Relaxed structures from a DFT study of these cases:
- MoOF4 adsorbed on a full inhibitor layer of butanethiol (bound by BuSH → C4H9S* + ½ H2; 5.6 per nm²) on bare TiN(100)
- the reaction [C4H9S]* + MoOF4 → F* + [C4H9S]MoOF3* at a full inhibitor layer of butanethiol (bound by BuSH → C4H9S* + ½ H2; 5.6 per nm²) on bare TiN(100)
- the reaction MoOF4 → MoOF3* + F* at a full inhibitor layer of butanethiol (bound by BuSH → C4H9S* + ½ H2; 5.6 per nm²) on bare TiN(100)
- MoOF4 adsorbed on a full inhibitor layer of butanethiol (bound by BuSH → C4H9S* + ½ H2; 5.6 per nm²), less one molecule per cell, on bare TiN(100)
- the reaction MoOF4 → MoOF3* + F* at a full inhibitor layer of butanethiol (bound by BuSH → C4H9S* + ½ H2; 5.6 per nm²), less one molecule per cell, on bare TiN(100)
- the reaction [C4H9S]* + MoOF4 → F* + [C4H9S]MoOF3* at a full inhibitor layer of butanethiol (bound by BuSH → C4H9S* + ½ H2; 5.6 per nm²), less one molecule per cell, on bare TiN(100)
- the reaction MoOF4 → MoOF4* (between the inhibitors) at a full inhibitor layer of butanethiol (bound by BuSH → C4H9S* + ½ H2; 5.6 per nm²), less one molecule per cell, on bare TiN(100)

They can include metastable forms and reference structures, such as a clean host or a free molecule. Learned potentials proposed many of the starting structures, and made any amorphous part.

A slab (C40F4H90MoN80OS10Ti80), relaxed in r2SCAN+rVV10 with the first 80 atoms held:
306
Lattice="13.3585 0 0 0 13.3585 0 0 0 30" pbc="T T F"
N 0 0 6
N 6.679 0 6
Ti 4.676 0.668 6
Ti 11.355 0.668 6
N 2.672 1.336 6
N 9.351 1.336 6
Ti 0.668 2.004 6
Ti 7.347 2.004 6
N 5.343 2.672 6
N 12.023 2.672 6
Ti 3.34 3.34 6
Ti 10.019 3.34 6
N 1.336 4.008 6
N 8.015 4.008 6
Ti 6.011 4.676 6
Ti 12.691 4.676 6
N 4.008 5.343 6
N 10.687 5.343 6
Ti 2.004 6.011 6
Ti 8.683 6.011 6
N 0 6.679 6
N 6.679 6.679 6
Ti 4.676 7.347 6
Ti 11.355 7.347 6
N 2.672 8.015 6
N 9.351 8.015 6
Ti 0.668 8.683 6
Ti 7.347 8.683 6
N 5.343 9.351 6
N 12.023 9.351 6
Ti 3.34 10.019 6
Ti 10.019 10.019 6
N 1.336 10.687 6
N 8.015 10.687 6
Ti 6.011 11.355 6
Ti 12.691 11.355 6
N 4.008 12.023 6
N 10.687 12.023 6
Ti 2.004 12.691 6
Ti 8.683 12.691 6
Ti 0 0 8.112
Ti 6.679 0 8.112
N 4.676 0.668 8.112
N 11.355 0.668 8.112
Ti 2.672 1.336 8.112
Ti 9.351 1.336 8.112
N 0.668 2.004 8.112
N 7.347 2.004 8.112
Ti 5.343 2.672 8.112
Ti 12.023 2.672 8.112
N 3.34 3.34 8.112
N 10.019 3.34 8.112
Ti 1.336 4.008 8.112
Ti 8.015 4.008 8.112
N 6.011 4.676 8.112
N 12.691 4.676 8.112
Ti 4.008 5.343 8.112
Ti 10.687 5.343 8.112
N 2.004 6.011 8.112
N 8.683 6.011 8.112
Ti 0 6.679 8.112
Ti 6.679 6.679 8.112
N 4.676 7.347 8.112
N 11.355 7.347 8.112
Ti 2.672 8.015 8.112
Ti 9.351 8.015 8.112
N 0.668 8.683 8.112
N 7.347 8.683 8.112
Ti 5.343 9.351 8.112
Ti 12.023 9.351 8.112
N 3.34 10.019 8.112
N 10.019 10.019 8.112
Ti 1.336 10.687 8.112
Ti 8.015 10.687 8.112
N 6.011 11.355 8.112
N 12.691 11.355 8.112
Ti 4.008 12.023 8.112
Ti 10.687 12.023 8.112
N 2.004 12.691 8.112
N 8.683 12.691 8.112
Ti 4.661 0.66 10.235
Ti 11.367 0.674 10.222
Ti 0.654 1.996 10.235
Ti 7.359 2.009 10.222
Ti 3.351 3.345 10.223
Ti 10.005 3.332 10.235
Ti 5.997 4.668 10.235
Ti 12.702 4.681 10.223
Ti 1.99 6.004 10.235
Ti 8.695 6.017 10.222
Ti 11.341 7.34 10.235
Ti 4.687 7.353 10.223
Ti 0.68 8.688 10.222
Ti 7.333 8.676 10.235
Ti 3.326 10.011 10.235
Ti 10.031 10.024 10.222
Ti 12.677 11.347 10.235
Ti 6.023 11.36 10.223
Ti 2.016 12.696 10.223
Ti 8.669 12.683 10.235
N 6.673 0.008 10.265
N 2.665 1.344 10.266
N 9.355 1.325 10.268
N 5.347 2.661 10.268
N 12.016 2.68 10.266
N 1.339 3.997 10.269
N 8.008 4.016 10.265
N 10.69 5.333 10.268
N 4.001 5.351 10.266
N 6.682 6.669 10.268
N 13.352 6.687 10.266
N 2.675 8.005 10.269
N 9.344 8.023 10.266
N 12.026 9.341 10.269
N 5.337 9.359 10.266
N 1.329 10.695 10.266
N 8.019 10.676 10.269
N 4.011 12.012 10.269
N 10.681 12.031 10.266
N 0.003 13.348 10.269
N 4.605 0.635 12.291
N 11.414 0.698 12.253
N 0.597 1.971 12.291
N 7.408 2.035 12.251
N 9.948 3.306 12.289
N 3.399 3.37 12.254
N 5.94 4.642 12.289
N 12.75 4.706 12.255
N 1.933 5.978 12.29
N 8.742 6.042 12.254
N 11.285 7.314 12.292
N 4.735 7.377 12.254
N 0.728 8.714 12.253
N 7.278 8.65 12.292
N 3.27 9.986 12.291
N 10.079 10.049 12.252
N 12.621 11.322 12.292
N 6.071 11.385 12.255
N 2.063 12.721 12.253
N 8.614 12.658 12.292
Ti 6.672 0.021 12.374
Ti 9.365 1.314 12.372
Ti 2.664 1.357 12.376
Ti 5.357 2.65 12.37
Ti 12.014 2.694 12.375
Ti 1.35 3.985 12.373
Ti 8.007 4.029 12.374
Ti 10.7 5.322 12.373
Ti 3.999 5.365 12.377
Ti 6.692 6.658 12.373
Ti 13.351 6.7 12.376
Ti 2.685 7.993 12.373
Ti 9.344 8.036 12.375
Ti 12.037 9.329 12.372
Ti 5.336 9.372 12.376
Ti 1.328 10.709 12.376
Ti 8.03 10.665 12.372
Ti 4.022 12 12.372
Ti 10.679 12.045 12.375
Ti 0.014 13.336 12.372
S 10.274 0.082 14.505
S 6.271 1.418 14.498
S 2.251 2.75 14.505
S 11.593 4.092 14.502
S 7.592 5.423 14.501
S 3.59 6.757 14.505
S 12.953 8.094 14.506
S 8.947 9.432 14.503
S 4.928 10.759 14.507
S 0.924 12.103 14.506
H 4.096 0.588 15.142
H 0.075 1.92 15.145
H 9.413 3.264 15.139
H 5.415 4.603 15.161
H 1.418 5.933 15.171
H 10.785 7.265 15.176
H 6.774 8.614 15.167
H 2.752 9.935 15.161
H 12.109 11.278 15.166
H 8.101 12.617 15.164
C 5.048 0.744 15.663
C 1.022 2.084 15.671
C 10.361 3.428 15.665
C 6.37 4.758 15.676
C 2.375 6.083 15.682
C 11.743 7.421 15.687
C 7.73 8.767 15.68
C 3.707 10.087 15.678
C 13.064 11.433 15.681
C 9.055 12.773 15.68
H 1.39 1.106 15.987
H 10.728 2.449 15.981
H 6.735 3.776 15.985
H 2.742 5.097 15.977
H 12.113 6.439 15.988
H 8.094 7.784 15.987
H 4.071 9.103 15.98
H 0.073 10.451 15.986
H 9.421 11.791 15.987
H 5.413 13.119 15.967
H 8.453 1.286 16.544
H 4.434 2.608 16.539
H 0.401 3.957 16.515
H 9.727 5.295 16.517
H 5.782 6.637 16.526
H 7.141 10.642 16.544
H 3.109 11.955 16.548
H 12.461 13.302 16.548
H 1.769 7.939 16.575
H 11.152 9.291 16.562
C 8.885 0.337 16.878
C 4.871 1.658 16.864
C 0.833 3.013 16.861
C 10.177 4.356 16.856
C 6.209 5.689 16.868
C 2.218 6.992 16.892
C 11.581 8.338 16.889
C 7.567 9.691 16.877
C 3.541 11.005 16.879
C 12.897 12.355 16.88
H 9.873 0.568 17.293
H 5.855 1.891 17.288
H 1.812 3.252 17.291
H 11.161 4.606 17.266
H 7.201 5.918 17.275
H 3.211 7.231 17.29
H 12.571 8.562 17.304
H 8.556 9.915 17.293
H 4.531 11.235 17.291
H 0.527 12.59 17.292
H 3.015 0.789 17.52
H 12.344 2.116 17.503
H 8.336 3.482 17.549
H 5.704 8.854 17.548
H 4.348 4.865 17.574
H 0.386 6.112 17.6
H 9.721 7.491 17.564
H 1.686 10.156 17.563
H 11.046 11.499 17.565
H 7.028 12.847 17.555
C 4 1.024 17.941
C 13.308 2.401 17.943
C 9.323 3.733 17.955
C 5.341 5.102 17.976
C 1.38 6.355 17.996
C 10.71 7.721 17.978
C 6.692 9.079 17.965
C 2.676 10.39 17.973
C 12.035 11.738 17.975
C 8.015 13.083 17.97
H 4.438 0.065 18.237
H 0.407 1.469 18.293
H 9.773 2.783 18.261
H 5.769 4.149 18.306
H 1.833 5.403 18.288
H 11.141 6.76 18.278
H 7.117 8.116 18.265
H 3.109 9.431 18.276
H 12.473 10.781 18.279
H 8.449 12.124 18.275
H 12.592 4.254 18.822
H 11.429 0.235 18.934
H 7.416 1.583 18.927
H 3.384 2.864 18.916
H 8.715 5.59 18.909
H 4.794 7.003 18.871
H 10.117 9.576 18.945
H 6.103 10.934 18.935
H 2.079 12.248 18.935
H 0.77 8.19 18.993
C 13.084 3.328 19.13
C 7.862 0.621 19.191
C 3.838 1.903 19.172
C 9.164 4.63 19.176
C 5.205 6.035 19.171
C 1.243 7.233 19.232
C 10.561 8.611 19.204
C 6.543 9.968 19.192
C 2.528 11.286 19.195
C 11.883 12.634 19.197
H 4.806 2.105 19.637
H 0.67 3.6 19.603
H 10.132 4.837 19.639
H 6.178 6.22 19.634
H 8.831 0.826 19.651
H 2.222 7.446 19.668
H 11.532 8.81 19.665
H 7.514 10.163 19.656
H 3.499 11.492 19.653
H 12.853 12.847 19.654
H 7.227 0.156 19.948
H 3.201 1.404 19.908
H 12.463 2.852 19.891
H 8.527 4.163 19.93
H 4.551 5.61 19.931
H 5.905 9.499 19.943
H 0.647 6.737 20
H 9.925 8.142 19.958
H 1.898 10.819 19.955
H 11.254 12.165 19.956
F 2.565 4.507 20.798
F 1.574 2.332 21.664
F 4.849 3.806 21.653
Mo 3.115 3.286 22.118
F 3.863 1.63 22.526
O 2.786 4.02 23.565

A slab (C40F4H90MoN80OS10Ti80), relaxed in r2SCAN+rVV10 with the first 80 atoms held:
306
Lattice="13.3585 0 0 0 13.3585 0 0 0 30" pbc="T T F"
N 0 0 6
N 6.679 0 6
Ti 4.676 0.668 6
Ti 11.355 0.668 6
N 2.672 1.336 6
N 9.351 1.336 6
Ti 0.668 2.004 6
Ti 7.347 2.004 6
N 5.343 2.672 6
N 12.023 2.672 6
Ti 3.34 3.34 6
Ti 10.019 3.34 6
N 1.336 4.008 6
N 8.015 4.008 6
Ti 6.011 4.676 6
Ti 12.691 4.676 6
N 4.008 5.343 6
N 10.687 5.343 6
Ti 2.004 6.011 6
Ti 8.683 6.011 6
N 0 6.679 6
N 6.679 6.679 6
Ti 4.676 7.347 6
Ti 11.355 7.347 6
N 2.672 8.015 6
N 9.351 8.015 6
Ti 0.668 8.683 6
Ti 7.347 8.683 6
N 5.343 9.351 6
N 12.023 9.351 6
Ti 3.34 10.019 6
Ti 10.019 10.019 6
N 1.336 10.687 6
N 8.015 10.687 6
Ti 6.011 11.355 6
Ti 12.691 11.355 6
N 4.008 12.023 6
N 10.687 12.023 6
Ti 2.004 12.691 6
Ti 8.683 12.691 6
Ti 0 0 8.112
Ti 6.679 0 8.112
N 4.676 0.668 8.112
N 11.355 0.668 8.112
Ti 2.672 1.336 8.112
Ti 9.351 1.336 8.112
N 0.668 2.004 8.112
N 7.347 2.004 8.112
Ti 5.343 2.672 8.112
Ti 12.023 2.672 8.112
N 3.34 3.34 8.112
N 10.019 3.34 8.112
Ti 1.336 4.008 8.112
Ti 8.015 4.008 8.112
N 6.011 4.676 8.112
N 12.691 4.676 8.112
Ti 4.008 5.343 8.112
Ti 10.687 5.343 8.112
N 2.004 6.011 8.112
N 8.683 6.011 8.112
Ti 0 6.679 8.112
Ti 6.679 6.679 8.112
N 4.676 7.347 8.112
N 11.355 7.347 8.112
Ti 2.672 8.015 8.112
Ti 9.351 8.015 8.112
N 0.668 8.683 8.112
N 7.347 8.683 8.112
Ti 5.343 9.351 8.112
Ti 12.023 9.351 8.112
N 3.34 10.019 8.112
N 10.019 10.019 8.112
Ti 1.336 10.687 8.112
Ti 8.015 10.687 8.112
N 6.011 11.355 8.112
N 12.691 11.355 8.112
Ti 4.008 12.023 8.112
Ti 10.687 12.023 8.112
N 2.004 12.691 8.112
N 8.683 12.691 8.112
Ti 4.662 0.661 10.236
Ti 11.366 0.673 10.223
Ti 0.655 1.997 10.235
Ti 7.359 2.009 10.223
Ti 3.351 3.345 10.223
Ti 10.006 3.332 10.235
Ti 5.998 4.668 10.236
Ti 12.702 4.681 10.223
Ti 1.991 6.004 10.235
Ti 8.695 6.017 10.223
Ti 11.341 7.34 10.235
Ti 4.687 7.353 10.224
Ti 0.68 8.689 10.223
Ti 7.334 8.676 10.236
Ti 3.326 10.012 10.235
Ti 10.03 10.025 10.223
Ti 12.677 11.348 10.235
Ti 6.023 11.36 10.223
Ti 2.015 12.696 10.223
Ti 8.67 12.684 10.236
N 6.673 0.008 10.267
N 2.665 1.344 10.267
N 9.355 1.325 10.269
N 5.347 2.661 10.269
N 12.016 2.68 10.267
N 1.34 3.997 10.269
N 8.009 4.016 10.266
N 10.691 5.333 10.269
N 4.001 5.352 10.267
N 6.683 6.669 10.27
N 13.352 6.688 10.266
N 2.676 8.005 10.269
N 9.345 8.024 10.267
N 12.026 9.341 10.269
N 5.337 9.359 10.267
N 1.33 10.695 10.267
N 8.019 10.677 10.269
N 4.011 12.012 10.27
N 10.68 12.031 10.267
N 0.004 13.348 10.269
N 4.606 0.635 12.291
N 11.414 0.698 12.256
N 0.598 1.971 12.291
N 7.408 2.035 12.255
N 9.95 3.307 12.291
N 3.4 3.37 12.255
N 5.942 4.643 12.292
N 12.751 4.707 12.253
N 1.934 5.978 12.29
N 8.744 6.042 12.254
N 11.285 7.315 12.291
N 4.736 7.377 12.257
N 0.728 8.714 12.255
N 7.278 8.65 12.292
N 3.27 9.986 12.292
N 10.079 10.05 12.254
N 12.621 11.322 12.292
N 6.071 11.385 12.256
N 2.064 12.721 12.255
N 8.614 12.658 12.292
Ti 6.671 0.023 12.379
Ti 9.365 1.313 12.376
Ti 2.663 1.358 12.379
Ti 5.357 2.649 12.376
Ti 12.014 2.694 12.379
Ti 1.349 3.985 12.375
Ti 8.007 4.029 12.379
Ti 10.701 5.321 12.375
Ti 3.998 5.366 12.379
Ti 6.694 6.656 12.375
Ti 13.349 6.702 12.378
Ti 2.686 7.992 12.375
Ti 9.342 8.038 12.379
Ti 12.036 9.329 12.375
Ti 5.335 9.373 12.379
Ti 1.327 10.709 12.379
Ti 8.029 10.664 12.375
Ti 4.022 11.999 12.375
Ti 10.678 12.046 12.38
Ti 0.014 13.336 12.375
S 10.27 0.084 14.509
S 6.262 1.417 14.505
S 2.254 2.754 14.505
S 11.612 4.09 14.503
S 7.608 5.418 14.505
S 3.582 6.759 14.507
S 12.942 8.102 14.505
S 8.94 9.435 14.507
S 4.93 10.763 14.508
S 0.922 12.104 14.508
H 4.083 0.598 15.15
H 1.393 5.958 15.145
H 0.073 1.946 15.161
H 9.436 3.28 15.171
H 5.432 4.595 15.151
H 10.764 7.288 15.164
H 6.763 8.623 15.167
H 2.751 9.949 15.162
H 12.101 11.294 15.165
H 8.089 12.636 15.167
C 5.036 0.747 15.671
C 1.03 2.088 15.676
C 10.395 3.424 15.681
C 6.384 4.748 15.672
C 2.346 6.096 15.667
C 11.721 7.434 15.678
C 7.72 8.767 15.681
C 3.708 10.093 15.678
C 13.057 11.438 15.68
C 9.045 12.782 15.683
H 1.388 1.1 15.972
H 10.756 2.438 15.978
H 6.746 3.765 15.981
H 2.697 5.107 15.966
H 12.083 6.448 15.976
H 8.08 7.779 15.978
H 4.068 9.105 15.975
H 0.058 10.451 15.979
H 9.403 11.795 15.985
H 5.398 13.12 15.972
H 4.446 2.616 16.548
H 5.826 6.636 16.522
H 1.757 7.964 16.548
H 8.475 1.302 16.555
H 0.453 3.958 16.56
H 9.825 5.298 16.56
H 11.142 9.305 16.559
H 7.147 10.639 16.563
H 3.132 11.964 16.559
H 12.483 13.312 16.558
C 8.885 0.342 16.885
C 4.864 1.659 16.876
C 0.876 3.001 16.883
C 10.246 4.341 16.885
C 6.209 5.671 16.867
C 2.185 7.01 16.872
C 11.562 8.348 16.884
C 7.563 9.68 16.887
C 3.549 11.006 16.884
C 12.899 12.353 16.884
H 9.875 0.551 17.308
H 5.848 1.874 17.308
H 1.868 3.216 17.296
H 11.241 4.556 17.293
H 7.19 5.861 17.32
H 3.176 7.233 17.284
H 12.553 8.562 17.302
H 8.554 9.891 17.307
H 4.539 11.218 17.304
H 0.531 12.564 17.305
H 2.988 0.824 17.515
H 4.299 4.883 17.462
H 5.69 8.86 17.548
H 1.675 10.184 17.549
H 11.024 11.535 17.55
H 7.005 12.891 17.544
H 12.368 2.175 17.563
H 8.378 3.527 17.58
H 0.326 6.172 17.557
H 9.692 7.519 17.551
C 3.973 1.041 17.947
C 5.274 5.088 17.919
C 0.005 2.387 17.972
C 9.378 3.735 17.981
C 1.32 6.392 17.964
C 10.684 7.733 17.967
C 6.681 9.067 17.969
C 2.668 10.393 17.967
C 12.016 11.743 17.968
C 7.996 13.098 17.967
H 4.391 0.072 18.241
H 0.424 1.417 18.261
H 9.793 2.762 18.268
H 5.66 4.123 18.261
H 1.746 5.426 18.255
H 11.1 6.763 18.259
H 7.094 8.095 18.26
H 3.081 9.423 18.26
H 12.428 10.772 18.261
H 8.404 12.126 18.265
H 4.74 6.999 18.823
H 11.461 0.245 18.947
H 7.441 1.607 18.946
H 3.403 2.897 18.93
H 0.761 8.248 18.949
H 2.11 12.252 18.948
H 12.814 4.244 18.959
H 8.826 5.591 18.974
H 10.121 9.588 18.953
H 6.124 10.923 18.956
C 5.093 6.007 19.118
C 7.857 0.629 19.196
C 3.823 1.92 19.18
C 13.237 3.268 19.208
C 9.265 4.618 19.215
C 1.188 7.274 19.199
C 10.545 8.612 19.203
C 6.545 9.945 19.205
C 2.532 11.276 19.2
C 11.882 12.627 19.2
H 6.043 6.16 19.639
H 8.828 0.799 19.669
H 4.787 2.098 19.659
H 0.854 3.439 19.67
H 10.248 4.804 19.656
H 2.163 7.45 19.661
H 11.518 8.787 19.67
H 7.517 10.116 19.673
H 3.505 11.451 19.666
H 12.855 12.801 19.666
H 4.353 5.604 19.814
H 7.202 0.175 19.942
H 3.166 1.46 19.922
H 0.547 6.808 19.95
H 9.898 8.145 19.948
H 1.884 10.814 19.948
H 11.232 12.167 19.947
H 12.591 2.807 19.957
H 8.636 4.157 19.976
H 5.897 9.48 19.951
F 6.453 3.459 20.804
F 4.101 3.971 21.615
F 7.283 5.677 21.717
Mo 5.779 4.635 22.102
F 4.907 6.244 22.44
O 6.099 3.947 23.573

A slab (C40F4H90MoN80OS10Ti80, net moment 0.4 μB), relaxed in r2SCAN+rVV10 with the first 80 atoms held:
306
Lattice="13.3585 0 0 0 13.3585 0 0 0 30" pbc="T T F"
N 0 0 6
N 6.679 0 6
Ti 4.676 0.668 6
Ti 11.355 0.668 6
N 2.672 1.336 6
N 9.351 1.336 6
Ti 0.668 2.004 6
Ti 7.347 2.004 6
N 5.343 2.672 6
N 12.023 2.672 6
Ti 3.34 3.34 6
Ti 10.019 3.34 6
N 1.336 4.008 6
N 8.015 4.008 6
Ti 6.011 4.676 6
Ti 12.691 4.676 6
N 4.008 5.343 6
N 10.687 5.343 6
Ti 2.004 6.011 6
Ti 8.683 6.011 6
N 0 6.679 6
N 6.679 6.679 6
Ti 4.676 7.347 6
Ti 11.355 7.347 6
N 2.672 8.015 6
N 9.351 8.015 6
Ti 0.668 8.683 6
Ti 7.347 8.683 6
N 5.343 9.351 6
N 12.023 9.351 6
Ti 3.34 10.019 6
Ti 10.019 10.019 6
N 1.336 10.687 6
N 8.015 10.687 6
Ti 6.011 11.355 6
Ti 12.691 11.355 6
N 4.008 12.023 6
N 10.687 12.023 6
Ti 2.004 12.691 6
Ti 8.683 12.691 6
Ti 0 0 8.112
Ti 6.679 0 8.112
N 4.676 0.668 8.112
N 11.355 0.668 8.112
Ti 2.672 1.336 8.112
Ti 9.351 1.336 8.112
N 0.668 2.004 8.112
N 7.347 2.004 8.112
Ti 5.343 2.672 8.112
Ti 12.023 2.672 8.112
N 3.34 3.34 8.112
N 10.019 3.34 8.112
Ti 1.336 4.008 8.112
Ti 8.015 4.008 8.112
N 6.011 4.676 8.112
N 12.691 4.676 8.112
Ti 4.008 5.343 8.112
Ti 10.687 5.343 8.112
N 2.004 6.011 8.112
N 8.683 6.011 8.112
Ti 0 6.679 8.112
Ti 6.679 6.679 8.112
N 4.676 7.347 8.112
N 11.355 7.347 8.112
Ti 2.672 8.015 8.112
Ti 9.351 8.015 8.112
N 0.668 8.683 8.112
N 7.347 8.683 8.112
Ti 5.343 9.351 8.112
Ti 12.023 9.351 8.112
N 3.34 10.019 8.112
N 10.019 10.019 8.112
Ti 1.336 10.687 8.112
Ti 8.015 10.687 8.112
N 6.011 11.355 8.112
N 12.691 11.355 8.112
Ti 4.008 12.023 8.112
Ti 10.687 12.023 8.112
N 2.004 12.691 8.112
N 8.683 12.691 8.112
Ti 4.662 0.661 10.236
Ti 11.366 0.673 10.223
Ti 0.655 1.997 10.236
Ti 7.358 2.009 10.222
Ti 3.35 3.345 10.223
Ti 10.006 3.333 10.235
Ti 5.998 4.669 10.235
Ti 12.701 4.681 10.223
Ti 1.991 6.004 10.236
Ti 8.694 6.017 10.223
Ti 11.342 7.34 10.236
Ti 4.686 7.353 10.223
Ti 0.679 8.688 10.223
Ti 7.334 8.676 10.236
Ti 3.327 10.012 10.236
Ti 10.03 10.024 10.223
Ti 12.678 11.348 10.236
Ti 6.022 11.36 10.223
Ti 2.015 12.696 10.223
Ti 8.67 12.684 10.236
N 6.673 0.008 10.267
N 2.665 1.344 10.268
N 9.355 1.326 10.269
N 5.347 2.662 10.269
N 12.016 2.68 10.268
N 1.339 3.997 10.27
N 8.009 4.016 10.267
N 10.69 5.334 10.27
N 4.001 5.352 10.267
N 6.683 6.669 10.27
N 13.352 6.688 10.267
N 2.675 8.005 10.27
N 9.345 8.024 10.267
N 12.027 9.341 10.27
N 5.337 9.359 10.267
N 1.33 10.695 10.267
N 8.019 10.677 10.27
N 4.011 12.012 10.27
N 10.681 12.031 10.267
N 0.004 13.348 10.27
N 4.605 0.635 12.292
N 11.415 0.699 12.254
N 0.597 1.971 12.292
N 7.408 2.036 12.251
N 9.947 3.306 12.29
N 3.4 3.37 12.255
N 5.94 4.642 12.29
N 12.751 4.706 12.256
N 1.933 5.978 12.292
N 8.743 6.043 12.255
N 11.285 7.314 12.293
N 4.735 7.378 12.255
N 0.728 8.714 12.254
N 7.278 8.65 12.294
N 3.269 9.986 12.292
N 10.08 10.05 12.252
N 12.621 11.322 12.293
N 6.071 11.386 12.255
N 2.064 12.721 12.254
N 8.613 12.658 12.293
Ti 6.671 0.022 12.379
Ti 9.365 1.313 12.376
Ti 2.663 1.358 12.382
Ti 5.357 2.65 12.375
Ti 12.013 2.695 12.381
Ti 1.349 3.985 12.378
Ti 8.006 4.03 12.38
Ti 10.7 5.322 12.377
Ti 3.999 5.366 12.382
Ti 6.692 6.657 12.377
Ti 13.35 6.701 12.382
Ti 2.685 7.993 12.378
Ti 9.343 8.037 12.381
Ti 12.037 9.329 12.377
Ti 5.335 9.373 12.382
Ti 1.327 10.709 12.382
Ti 8.029 10.665 12.376
Ti 4.021 12 12.377
Ti 10.678 12.045 12.381
Ti 0.013 13.336 12.377
S 10.277 0.086 14.506
S 6.275 1.421 14.497
S 2.254 2.754 14.506
S 11.596 4.096 14.502
S 7.594 5.426 14.502
S 3.592 6.761 14.505
S 12.955 8.098 14.506
S 8.949 9.436 14.504
S 4.931 10.762 14.507
S 0.927 12.106 14.506
H 4.1 0.594 15.142
H 0.077 1.927 15.148
H 9.416 3.272 15.142
H 5.418 4.608 15.164
H 1.42 5.938 15.172
H 10.786 7.272 15.178
H 6.776 8.62 15.17
H 2.756 9.939 15.164
H 12.113 11.283 15.17
H 8.103 12.623 15.168
C 5.053 0.748 15.662
C 1.026 2.09 15.673
C 10.365 3.433 15.667
C 6.373 4.762 15.678
C 2.378 6.087 15.683
C 11.744 7.426 15.687
C 7.733 8.772 15.682
C 3.711 10.091 15.679
C 13.069 11.438 15.683
C 9.058 12.779 15.683
H 1.393 1.11 15.987
H 10.731 2.454 15.981
H 6.739 3.78 15.986
H 2.745 5.102 15.977
H 12.114 6.444 15.988
H 8.097 7.789 15.987
H 4.077 9.106 15.98
H 0.078 10.455 15.987
H 9.425 11.797 15.989
H 5.419 13.122 15.964
H 8.464 1.293 16.549
H 4.448 2.613 16.543
H 0.415 3.965 16.521
H 9.742 5.302 16.523
H 5.794 6.644 16.53
H 7.152 10.649 16.549
H 1.78 7.946 16.577
H 11.161 9.298 16.564
H 3.121 11.96 16.554
H 12.474 13.308 16.554
C 8.891 0.342 16.882
C 4.879 1.659 16.866
C 0.84 3.017 16.865
C 10.185 4.36 16.86
C 6.215 5.692 16.871
C 2.223 6.996 16.893
C 11.585 8.343 16.891
C 7.574 9.695 16.881
C 3.549 11.008 16.882
C 12.906 12.358 16.884
H 9.88 0.567 17.299
H 5.864 1.885 17.292
H 1.82 3.249 17.297
H 11.17 4.602 17.271
H 7.207 5.916 17.281
H 3.216 7.228 17.294
H 12.576 8.561 17.307
H 8.564 9.914 17.297
H 4.539 11.232 17.295
H 0.537 12.587 17.297
H 3.018 0.799 17.512
H 12.344 2.131 17.501
H 8.338 3.496 17.548
H 5.706 8.865 17.549
H 4.348 4.876 17.57
H 0.384 6.126 17.596
H 9.721 7.505 17.562
H 1.69 10.164 17.563
H 11.049 11.51 17.564
H 7.028 12.86 17.554
C 4.003 1.025 17.938
C 13.309 2.408 17.944
C 9.326 3.74 17.956
C 5.341 5.108 17.976
C 1.379 6.361 17.994
C 10.711 7.728 17.978
C 6.696 9.085 17.967
C 2.68 10.394 17.975
C 12.039 11.743 17.977
C 8.017 13.089 17.971
H 4.434 0.063 18.23
H 0.401 1.472 18.292
H 9.77 2.786 18.261
H 5.762 4.153 18.307
H 1.824 5.405 18.286
H 11.136 6.764 18.276
H 7.116 8.118 18.265
H 3.109 9.432 18.276
H 12.472 10.783 18.279
H 8.444 12.127 18.274
H 12.61 4.266 18.826
H 11.445 0.242 18.938
H 7.428 1.59 18.934
H 3.402 2.867 18.92
H 8.731 5.599 18.913
H 4.802 7.012 18.871
H 10.132 9.585 18.949
H 6.117 10.941 18.94
H 2.094 12.252 18.941
H 0.784 8.2 18.994
C 13.09 3.333 19.132
C 7.867 0.623 19.195
C 3.843 1.899 19.172
C 9.171 4.634 19.179
C 5.205 6.041 19.172
C 1.246 7.237 19.231
C 10.567 8.615 19.206
C 6.551 9.971 19.196
C 2.536 11.287 19.199
C 11.89 12.637 19.2
H 4.81 2.087 19.646
H 0.676 3.591 19.613
H 10.14 4.832 19.644
H 6.176 6.218 19.64
H 8.837 0.819 19.659
H 2.226 7.436 19.673
H 11.538 8.804 19.67
H 7.521 10.159 19.662
H 3.507 11.485 19.659
H 12.86 12.841 19.66
H 7.226 0.161 19.948
H 3.196 1.404 19.901
H 12.46 2.861 19.889
H 8.528 4.171 19.93
H 4.544 5.617 19.927
H 5.908 9.504 19.945
H 0.641 6.745 19.995
H 9.926 8.149 19.957
H 1.901 10.821 19.956
H 11.256 12.17 19.956
F 2.559 4.522 20.789
F 4.856 3.829 21.628
F 1.583 2.343 21.668
Mo 3.123 3.31 22.121
F 3.882 1.652 22.522
O 2.807 4.046 23.57
